Relaxed structures: Ga(010) on AlF3(01−12) (rhombohedral trifluoride structure)

The metal film is strained to fit the substrate, and the learned potential PET-MAD placed it. DFT then relaxed the substrate's upper half and the film's two nearest planes, with the rest of the film rigid.

The interface (24 Al, 72 F and 60 Ga atoms), relaxed in r2SCAN+rVV10:
156
Lattice="9.603 0 0 0 10.0044 0 0 0 32.3354" pbc="T T F"
F 2.884 2.199 5.5
F 7.686 2.199 5.5
F 2.884 7.201 5.5
F 7.686 7.201 5.5
F 1.29 0.629 6.813
F 6.091 0.629 6.813
F 1.29 5.631 6.813
F 6.091 5.631 6.813
F 0.893 3.173 6.856
F 5.695 3.173 6.856
F 0.893 8.175 6.856
F 5.695 8.175 6.856
Al 2.368 2.1 7.082
Al 7.17 2.1 7.082
Al 2.368 7.102 7.082
Al 7.17 7.102 7.082
Al 0.002 4.584 7.382
Al 4.803 4.584 7.382
Al 0.002 9.586 7.382
Al 4.803 9.586 7.382
F 3.769 0.99 7.54
F 8.57 0.99 7.54
F 3.769 5.992 7.54
F 8.57 5.992 7.54
F 3.357 3.596 7.564
F 8.158 3.596 7.564
F 3.357 8.598 7.564
F 8.158 8.598 7.564
F 1.941 2.004 8.924
F 6.742 2.004 8.924
F 1.941 7.006 8.924
F 6.742 7.006 8.924
F 0.547 4.514 9.027
F 5.348 4.514 9.027
F 0.547 9.516 9.027
F 5.348 9.516 9.027
F 3.358 0.427 10.357
F 8.16 0.427 10.357
F 3.844 2.929 10.357
F 8.646 2.929 10.357
F 3.358 5.43 10.357
F 8.16 5.43 10.357
F 3.844 7.931 10.357
F 8.646 7.931 10.357
Al 2.401 1.911 10.707
Al 7.202 1.911 10.707
Al 0 4.412 10.707
Al 4.801 4.412 10.707
Al 2.401 6.913 10.707
Al 7.202 6.913 10.707
Al 0 9.414 10.707
Al 4.801 9.414 10.707
F 5.753 0.901 11.035
F 6.243 3.399 11.045
F 0.952 5.903 11.038
F 1.441 8.398 11.045
F 0.957 0.901 11.065
F 1.449 3.387 11.067
F 5.768 5.904 11.076
F 6.255 8.386 11.066
F 2.9 1.784 12.423
F 7.602 1.844 12.446
F 9.155 4.33 12.446
F 7.761 6.794 12.389
F 2.814 6.851 12.446
F 4.381 4.346 12.474
F 4.381 9.323 12.458
F 9.17 9.317 12.482
F 0.964 2.687 13.844
F 1.414 5.288 13.806
F 5.78 7.687 13.799
F 6.232 0.276 13.879
F 1.447 0.265 14.036
F 5.702 2.795 13.951
Al 7.248 6.742 14.034
F 0.889 7.783 13.958
Al 2.438 1.728 14.124
F 6.24 5.298 14.059
Al 7.158 1.775 14.222
Al 0.023 4.223 14.213
Al 2.348 6.768 14.216
Al 4.733 4.277 14.274
Al 4.833 9.208 14.255
Al 9.54 9.273 14.296
F 8.615 0.777 14.437
F 8.134 3.264 14.427
F 3.328 8.246 14.448
F 3.851 0.728 14.516
F 3.271 3.241 14.489
F 8.608 5.746 14.531
F 3.801 5.78 14.474
F 8.06 8.202 14.563
F 0.492 4.109 15.856
F 5.309 8.978 15.891
F 4.953 4.268 16.011
F 0.153 9.291 16.028
Ga 6.981 1.918 16.919
Ga 1.751 6.689 16.905
Ga 3.047 1.749 17.35
Ga 2.797 8.989 17.444
Ga 7.548 4.379 17.525
Ga 0.59 2.51 17.623
Ga 8.806 6.55 17.731
Ga 8.804 0.242 17.805
Ga 4.802 4.409 18.079
Ga 5.21 8.378 18.337
Ga 3.441 6.46 19.036
Ga 5.417 2.205 19.058
Ga 2.458 3.871 19.133
Ga 7.63 8.449 19.119
Ga 1.371 0.393 19.23
Ga 9.594 4.543 19.208
Ga 6.377 6.12 19.206
Ga 0.885 7.86 19.169
Ga 3.95 0.287 19.463
Ga 7.973 2.49 19.464
Ga 1.538 0.984 21.6
Ga 8.587 1.304 21.6
Ga 5.379 2.985 21.6
Ga 2.825 3.305 21.6
Ga 9.221 4.986 21.6
Ga 6.666 5.306 21.6
Ga 3.459 6.986 21.6
Ga 0.904 7.306 21.6
Ga 7.3 8.987 21.6
Ga 4.746 9.307 21.6
Ga 6.34 0.984 23.025
Ga 3.785 1.304 23.025
Ga 0.578 2.985 23.025
Ga 7.627 3.305 23.025
Ga 4.419 4.986 23.025
Ga 1.865 5.306 23.025
Ga 8.26 6.986 23.025
Ga 5.706 7.306 23.025
Ga 2.498 8.987 23.025
Ga 9.547 9.307 23.025
Ga 6.666 0.303 25.382
Ga 3.459 1.984 25.382
Ga 0.904 2.304 25.382
Ga 7.3 3.985 25.382
Ga 4.746 4.305 25.382
Ga 1.538 5.986 25.382
Ga 8.587 6.306 25.382
Ga 5.379 7.987 25.382
Ga 2.825 8.307 25.382
Ga 9.221 9.988 25.382
Ga 1.865 0.303 26.806
Ga 8.26 1.984 26.806
Ga 5.706 2.304 26.806
Ga 2.498 3.985 26.806
Ga 9.547 4.305 26.806
Ga 6.34 5.986 26.806
Ga 3.785 6.306 26.806
Ga 0.578 7.987 26.806
Ga 7.627 8.307 26.806
Ga 4.419 9.988 26.806

The strained film alone (60 Ga atoms), relaxed in r2SCAN+rVV10:
60
Lattice="9.603 0 0 0 10.0044 0 0 0 32.3354" pbc="T T F"
Ga 1.545 6.611 16.718
Ga 2.88 1.565 17.055
Ga 8.269 4.296 17.18
Ga 6.788 2.244 17.281
Ga 8.582 6.829 17.303
Ga 2.648 8.872 17.472
Ga 0.584 2.636 17.657
Ga 4.667 5.003 18.407
Ga 8.239 0.73 18.833
Ga 4.833 2.446 18.894
Ga 4.781 8.015 18.904
Ga 6.9 5.81 19.076
Ga 0.501 7.968 19.144
Ga 7.304 8.406 19.077
Ga 1.139 0.44 19.152
Ga 2.507 3.722 19.15
Ga 0.312 5.099 19.168
Ga 2.715 6.429 19.186
Ga 3.696 0.348 19.533
Ga 7.437 3.147 19.797
Ga 1.538 0.984 21.6
Ga 8.587 1.304 21.6
Ga 5.379 2.985 21.6
Ga 2.825 3.305 21.6
Ga 9.221 4.986 21.6
Ga 6.666 5.306 21.6
Ga 3.459 6.986 21.6
Ga 0.904 7.306 21.6
Ga 7.3 8.987 21.6
Ga 4.746 9.307 21.6
Ga 6.34 0.984 23.025
Ga 3.785 1.304 23.025
Ga 0.578 2.985 23.025
Ga 7.627 3.305 23.025
Ga 4.419 4.986 23.025
Ga 1.865 5.306 23.025
Ga 8.26 6.986 23.025
Ga 5.706 7.306 23.025
Ga 2.498 8.987 23.025
Ga 9.547 9.307 23.025
Ga 6.666 0.303 25.382
Ga 3.459 1.984 25.382
Ga 0.904 2.304 25.382
Ga 7.3 3.985 25.382
Ga 4.746 4.305 25.382
Ga 1.538 5.986 25.382
Ga 8.587 6.306 25.382
Ga 5.379 7.987 25.382
Ga 2.825 8.307 25.382
Ga 9.221 9.988 25.382
Ga 1.865 0.303 26.806
Ga 8.26 1.984 26.806
Ga 5.706 2.304 26.806
Ga 2.498 3.985 26.806
Ga 9.547 4.305 26.806
Ga 6.34 5.986 26.806
Ga 3.785 6.306 26.806
Ga 0.578 7.987 26.806
Ga 7.627 8.307 26.806
Ga 4.419 9.988 26.806

The substrate's slab alone (24 Al and 72 F atoms), relaxed in r2SCAN+rVV10:
96
Lattice="9.603 0 0 0 10.0044 0 0 0 32.3354" pbc="T T F"
F 2.884 2.199 5.5
F 7.686 2.199 5.5
F 2.884 7.201 5.5
F 7.686 7.201 5.5
F 1.29 0.629 6.813
F 6.091 0.629 6.813
F 1.29 5.631 6.813
F 6.091 5.631 6.813
F 0.893 3.173 6.856
F 5.695 3.173 6.856
F 0.893 8.175 6.856
F 5.695 8.175 6.856
Al 2.368 2.1 7.082
Al 7.17 2.1 7.082
Al 2.368 7.102 7.082
Al 7.17 7.102 7.082
Al 0.002 4.584 7.382
Al 4.803 4.584 7.382
Al 0.002 9.586 7.382
Al 4.803 9.586 7.382
F 3.769 0.99 7.54
F 8.57 0.99 7.54
F 3.769 5.992 7.54
F 8.57 5.992 7.54
F 3.357 3.596 7.564
F 8.158 3.596 7.564
F 3.357 8.598 7.564
F 8.158 8.598 7.564
F 1.941 2.004 8.924
F 6.742 2.004 8.924
F 1.941 7.006 8.924
F 6.742 7.006 8.924
F 0.547 4.514 9.027
F 5.348 4.514 9.027
F 0.547 9.516 9.027
F 5.348 9.516 9.027
F 3.358 0.427 10.357
F 8.16 0.427 10.357
F 3.844 2.929 10.357
F 8.646 2.929 10.357
F 3.358 5.43 10.357
F 8.16 5.43 10.357
F 3.844 7.931 10.357
F 8.646 7.931 10.357
Al 2.401 1.911 10.707
Al 7.202 1.911 10.707
Al 0 4.412 10.707
Al 4.801 4.412 10.707
Al 2.401 6.913 10.707
Al 7.202 6.913 10.707
Al 0 9.414 10.707
Al 4.801 9.414 10.707
F 0.966 0.895 11.068
F 5.768 0.895 11.068
F 1.444 3.383 11.068
F 6.245 3.383 11.068
F 0.966 5.898 11.068
F 5.768 5.898 11.068
F 1.444 8.385 11.068
F 6.245 8.385 11.068
F 2.958 1.808 12.387
F 7.76 1.808 12.387
F 2.958 6.811 12.387
F 7.76 6.811 12.387
F 4.345 4.318 12.489
F 9.146 4.318 12.489
F 4.345 9.321 12.489
F 9.146 9.321 12.489
F 0.964 2.727 13.85
F 5.766 2.727 13.85
F 0.964 7.729 13.85
F 5.766 7.729 13.85
F 1.375 0.33 13.872
F 6.177 0.33 13.872
F 1.375 5.332 13.872
F 6.177 5.332 13.872
Al 2.411 1.738 14.03
Al 7.213 1.738 14.03
Al 2.411 6.74 14.03
Al 7.213 6.74 14.03
Al 4.777 4.222 14.332
Al 9.579 4.222 14.332
Al 4.777 9.224 14.332
Al 9.579 9.224 14.332
F 3.696 0.689 14.602
F 8.498 0.689 14.602
F 3.303 3.148 14.559
F 8.104 3.148 14.559
F 3.696 5.692 14.602
F 8.498 5.692 14.602
F 3.303 8.15 14.559
F 8.104 8.15 14.559
F 0.492 4.124 15.913
F 5.294 4.124 15.913
F 0.492 9.126 15.913
F 5.294 9.126 15.913

The strained film alone (60 Ga atoms), relaxed in r2SCAN+rVV10:
60
Lattice="9.603 0 0 0 10.0044 0 0 0 32.3354" pbc="T T F"
Ga 9.567 0.462 17.799
Ga 7.003 0.771 17.824
Ga 3.805 2.463 17.799
Ga 1.242 2.772 17.824
Ga 7.646 4.464 17.799
Ga 5.083 4.773 17.824
Ga 1.885 6.465 17.799
Ga 8.924 6.774 17.824
Ga 5.726 8.466 17.799
Ga 3.162 8.775 17.824
Ga 4.779 0.456 19.447
Ga 8.621 2.457 19.447
Ga 2.859 4.457 19.447
Ga 6.7 6.458 19.447
Ga 0.938 8.459 19.447
Ga 2.181 0.786 19.451
Ga 6.022 2.787 19.451
Ga 0.26 4.787 19.451
Ga 4.101 6.788 19.451
Ga 7.942 8.789 19.451
Ga 1.885 1.468 21.883
Ga 8.933 1.788 21.883
Ga 5.726 3.469 21.883
Ga 3.172 3.789 21.883
Ga 9.567 5.47 21.883
Ga 7.013 5.79 21.883
Ga 3.805 7.471 21.883
Ga 1.251 7.791 21.883
Ga 7.647 9.472 21.883
Ga 5.092 9.792 21.883
Ga 6.686 1.468 23.308
Ga 4.132 1.788 23.308
Ga 0.924 3.469 23.308
Ga 7.973 3.789 23.308
Ga 4.766 5.47 23.308
Ga 2.211 5.79 23.308
Ga 8.607 7.471 23.308
Ga 6.053 7.791 23.308
Ga 2.845 9.472 23.308
Ga 0.291 9.792 23.308
Ga 9.567 0.468 25.665
Ga 7.013 0.788 25.665
Ga 3.805 2.469 25.665
Ga 1.251 2.789 25.665
Ga 7.647 4.47 25.665
Ga 5.092 4.79 25.665
Ga 1.885 6.471 25.665
Ga 8.934 6.79 25.665
Ga 5.726 8.471 25.665
Ga 3.172 8.791 25.665
Ga 4.766 0.468 27.09
Ga 2.211 0.788 27.09
Ga 8.607 2.469 27.09
Ga 6.053 2.789 27.09
Ga 2.845 4.47 27.09
Ga 0.291 4.79 27.09
Ga 6.686 6.471 27.09
Ga 4.132 6.79 27.09
Ga 0.924 8.471 27.09
Ga 7.973 8.791 27.09
